Relaxed point defects in MgO (Fm-3m)

Each is one defect in a periodic cell, named by the atoms that it adds and removes. Nearby atoms may have rearranged, and its site needn't be the most stable one. Unless it was free, the lattice is the bulk crystal's, which may come from another functional.

K in place of one Mg atom (KMg79O80, charge -1), relaxed in r2SCAN:
160
Lattice="-4.2043 8.4086 8.4086 -8.4086 8.4086 -4.2043 -4.2043 -8.4086 8.4086" pbc="T T T"
O -4.204 4.204 -2.102
Mg -8.41 6.296 -2.094
O -6.306 6.304 -2.1
O -8.412 8.408 -1.86
K 0 0 0
O -4.235 2.127 -0.004
Mg -2.111 2.112 -0.002
Mg -8.412 4.2 0.008
O -6.31 4.209 0.001
Mg -4.212 4.209 -0.004
Mg -10.509 6.309 0.002
O -8.413 6.281 0.03
Mg -6.315 6.31 0.003
Mg -10.509 10.508 0.002
Mg -8.414 8.408 0.066
Mg -6.306 0 2.102
O -4.234 0 2.123
Mg -2.112 0 2.108
O -10.509 2.104 2.102
Mg -8.406 2.099 2.111
O -6.307 2.105 2.102
Mg -4.208 2.099 2.094
O -2.105 2.104 2.102
Mg -10.514 4.207 2.107
O -8.408 4.2 2.106
Mg -6.306 4.204 2.102
O -4.205 4.2 2.098
O -10.512 6.31 2.106
Mg -8.409 6.296 2.109
O -6.306 6.303 2.102
Mg -10.522 8.408 2.105
O -8.416 8.408 2.11
Mg -6.306 8.408 2.102
O -10.512 10.507 2.106
Mg -8.409 10.521 2.109
Mg -10.514 12.61 2.107
O -2.102 -4.204 4.204
Mg -6.3 -2.113 4.205
O -4.206 -2.101 4.198
O -10.269 0 4.207
Mg -8.343 0 4.21
O -6.298 0 4.212
Mg -4.21 0 4.204
O -2.133 0 4.232
Mg -10.502 2.112 4.206
O -8.378 2.127 4.209
Mg -6.3 2.112 4.205
O -4.206 2.101 4.198
O -10.485 4.235 4.205
Mg -8.401 4.209 4.208
O -6.303 4.209 4.203
Mg -4.201 4.2 4.197
O -2.102 4.204 4.204
Mg -10.5 6.312 4.205
O -8.402 6.308 4.203
Mg -6.298 6.31 4.201
O -4.2 6.281 4.174
O -10.515 8.408 4.197
Mg -8.408 8.408 4.199
O -6.327 8.408 4.174
Mg -10.5 10.505 4.205
O -8.402 10.509 4.203
O -10.485 12.581 4.205
Mg -6.302 -4.201 6.31
O -4.203 -4.173 6.281
Mg -8.407 -2.1 6.305
O -6.303 -2.099 6.308
Mg -4.204 -2.097 6.296
Mg -10.505 0 6.316
O -8.381 0 6.337
Mg -6.304 0 6.318
O -4.212 0 6.311
Mg -12.615 2.112 6.315
O -10.511 2.104 6.309
Mg -8.407 2.099 6.305
O -6.303 2.099 6.308
Mg -4.204 2.097 6.296
O -12.614 4.235 6.332
Mg -10.515 4.207 6.303
O -8.409 4.204 6.307
Mg -6.302 4.201 6.31
O -4.203 4.173 6.281
Mg -12.613 6.312 6.317
O -10.514 6.31 6.305
Mg -8.411 6.309 6.308
O -6.307 6.304 6.305
Mg -4.203 6.297 6.298
O -12.605 8.408 6.302
Mg -10.514 8.408 6.296
O -8.436 8.408 6.276
Mg -6.312 8.408 6.297
Mg -12.613 10.505 6.317
O -10.514 10.507 6.305
Mg -8.411 10.508 6.308
O -12.614 12.581 6.332
Mg -10.515 12.609 6.303
O -4.205 -6.063 8.409
O -6.333 -4.173 8.408
Mg -4.205 -4.136 8.409
O -8.415 -2.101 8.41
Mg -6.317 -2.097 8.408
O -4.204 -2.086 8.409
O -10.49 0 8.439
Mg -8.409 0 8.415
O -6.303 0 8.417
Mg -4.204 0 8.409
O -12.617 2.127 8.439
Mg -10.519 2.099 8.412
O -8.415 2.1 8.41
Mg -6.317 2.097 8.408
O -4.204 2.086 8.409
Mg -4.204 4.135 8.409
Mg -12.617 4.209 8.416
O -10.515 4.2 8.41
Mg -8.416 4.2 8.405
O -6.332 4.173 8.408
O -4.204 6.062 8.409
O -12.611 6.308 8.415
Mg -10.517 6.296 8.408
O -8.439 6.281 8.405
Mg -6.315 6.296 8.407
O -14.684 8.409 8.381
Mg -12.607 8.408 8.409
O -10.519 8.408 8.401
Mg -8.474 8.409 8.403
O -6.549 8.408 8.406
O -12.611 10.509 8.415
Mg -10.517 10.521 8.408
Mg -6.303 -4.201 10.507
Mg -8.408 -2.113 10.505
O -6.305 -2.099 10.508
O -8.401 0 10.503
Mg -6.295 0 10.508
O -10.511 2.105 10.511
Mg -8.408 2.113 10.505
O -6.305 2.099 10.507
O -12.612 4.208 10.515
Mg -10.511 4.204 10.511
O -8.41 4.209 10.507
Mg -6.303 4.201 10.507
O -14.713 6.304 10.511
Mg -12.61 6.309 10.519
O -10.511 6.303 10.511
Mg -8.412 6.31 10.503
O -6.309 6.304 10.511
Mg -14.705 8.408 10.506
O -12.583 8.408 10.49
Mg -8.403 0 12.547
Mg -6.308 -2.1 12.611
Mg -10.502 2.099 12.61
O -8.404 2.127 12.583
Mg -6.308 2.099 12.611
Mg -12.605 4.2 12.617
O -10.507 4.2 12.612
Mg -8.405 4.209 12.606
Mg -14.707 6.296 12.615
O -12.583 6.281 12.617
O -8.406 0 14.473
O -10.511 2.104 14.713
Mg -8.407 2.112 14.707
